Relaxed structures from a DFT study of a vacancy of O next to a vacancy of Zn in ZnO (P63mc)

They can include metastable forms, forms that only their symmetry keeps from distorting, and reference structures, such as a clean host or a free molecule. Many lattices were held, and may come from another functional. Learned potentials proposed many of the starting structures, and made any amorphous part.

A supercell with the defect (69 O and 69 Zn atoms), relaxed in r2SCAN:
138
Lattice="0 11.2078 -5.2115 8.0885 -8.4059 -5.2115 -8.0885 -8.4059 -5.2115" pbc="T T T"
O 0.001 -9.337 -13.659
O 0.022 -3.74 -13.454
Zn -1.589 -4.655 -13.093
Zn -3.224 -1.874 -13.06
Zn 0.007 -1.888 -13.086
Zn -0.03 -7.482 -12.977
Zn 1.6 -4.663 -13.033
Zn 3.222 -1.836 -12.979
O 0.028 -12.96 -11.092
O 1.649 -10.251 -11.052
O -1.638 -4.694 -11.053
O -3.228 -1.863 -11.072
O -4.859 0.945 -11.069
O -1.623 0.954 -11.051
O -1.624 -10.276 -11.03
O -3.23 -7.484 -11.036
O 0.011 -7.49 -11.018
O 3.243 -7.472 -11.038
O 1.653 -4.705 -11.033
O 3.233 -1.885 -11.02
O 0.015 -1.84 -11.045
O 1.634 0.94 -11.029
O 4.846 0.896 -11.038
Zn -3.221 -3.735 -10.453
Zn 0.004 -3.741 -10.527
Zn -1.602 -0.931 -10.458
Zn -1.574 -12.205 -10.426
Zn 1.577 -12.142 -10.401
Zn 0.007 -9.375 -10.42
Zn 1.626 -6.551 -10.392
Zn -1.605 -6.537 -10.423
Zn 3.236 -3.754 -10.398
Zn -4.834 -0.977 -10.441
Zn 1.619 -0.93 -10.405
Zn 4.848 -0.947 -10.399
Zn -3.232 1.864 -10.423
Zn 0.015 1.86 -10.424
Zn 3.26 1.878 -10.412
Zn 6.454 1.898 -10.4
Zn -6.507 1.468 -10.279
O -6.477 -3.731 -8.485
O -3.244 -3.729 -8.464
O -0.001 -3.745 -8.501
O 6.469 -3.735 -8.462
O -4.869 -0.926 -8.471
O -1.626 -0.936 -8.472
O -3.248 1.866 -8.457
O -1.642 4.672 -8.485
O 1.607 4.679 -8.459
O -1.622 -12.128 -8.439
O 1.64 -12.116 -8.427
O -3.242 -9.34 -8.436
O 0.009 -9.343 -8.438
O 3.251 -9.328 -8.426
O -4.849 -6.523 -8.445
O -1.618 -6.544 -8.434
O 1.631 -6.546 -8.42
O 4.859 -6.531 -8.45
O 3.244 -3.743 -8.425
O 1.624 -0.929 -8.413
O 4.865 -0.948 -8.425
O 6.47 1.842 -8.425
O -6.464 1.851 -8.426
O 0.004 1.867 -8.437
O 3.232 1.859 -8.419
O -4.837 4.672 -8.429
O 4.845 4.67 -8.445
Zn -1.616 -4.659 -7.859
Zn -0.009 -1.888 -7.871
Zn -1.621 0.921 -7.852
Zn -0.011 3.752 -7.857
Zn -4.851 -10.283 -7.845
Zn -1.607 -10.28 -7.828
Zn 1.633 -10.259 -7.797
Zn 4.867 -10.257 -7.794
Zn -3.23 -7.478 -7.845
Zn 0.01 -7.478 -7.83
Zn 3.261 -7.461 -7.779
Zn 1.608 -4.664 -7.837
Zn 4.872 -4.676 -7.796
Zn -4.87 -4.634 -7.84
Zn -6.477 -1.883 -7.805
Zn -3.244 -1.858 -7.845
Zn 3.245 -1.88 -7.815
Zn 6.481 -1.892 -7.783
Zn -4.833 0.916 -7.776
Zn 1.62 0.935 -7.793
Zn 4.856 0.923 -7.811
Zn -3.217 3.714 -7.788
Zn 3.237 3.747 -7.849
Zn -1.638 6.54 -7.841
Zn 1.604 6.543 -7.84
O 6.396 -7.56 -5.877
O -3.256 -7.475 -5.856
O -1.643 -4.671 -5.867
O 1.602 -4.663 -5.851
O -4.845 -4.625 -5.862
O -0.024 -1.878 -5.878
O -3.237 -1.835 -5.87
O -1.64 0.941 -5.881
O -0.011 3.769 -5.885
O 3.225 3.758 -5.859
O -1.643 6.521 -5.868
O 1.606 6.561 -5.858
O -0.032 9.303 -5.858
O 0.006 -7.481 -5.845
O 3.239 -7.466 -5.81
O 4.848 -4.667 -5.827
O 3.235 -1.879 -5.829
O 1.61 0.94 -5.772
O -3.233 3.729 -5.838
Zn 1.6 -0.986 -5.28
Zn -0.063 1.915 -5.291
Zn 3.276 1.905 -5.269
Zn -1.579 -6.535 -5.246
Zn 1.633 -6.532 -5.23
Zn 4.939 -6.547 -5.221
Zn 3.238 -3.76 -5.216
Zn -3.213 -3.665 -5.22
Zn -0.016 -3.742 -5.239
Zn 4.859 -0.952 -5.211
Zn -4.848 -0.926 -5.183
Zn -1.62 -0.912 -5.234
Zn -3.239 1.87 -5.19
Zn -1.628 4.668 -5.204
Zn 1.606 4.682 -5.235
Zn -0.046 7.413 -5.205
Zn -4.532 -6.306 -5.072
O -0.017 -3.737 -3.257
O -1.619 -0.933 -3.271
O -0.039 1.895 -3.301
O -3.251 -3.73 -3.249
O 3.226 -3.736 -3.233
O 1.603 -0.947 -3.241
Zn 1.585 0.952 -3.099
Zn -0.038 -1.875 -2.623
Zn -0.004 3.735 -2.553
Zn -1.608 0.942 -2.547
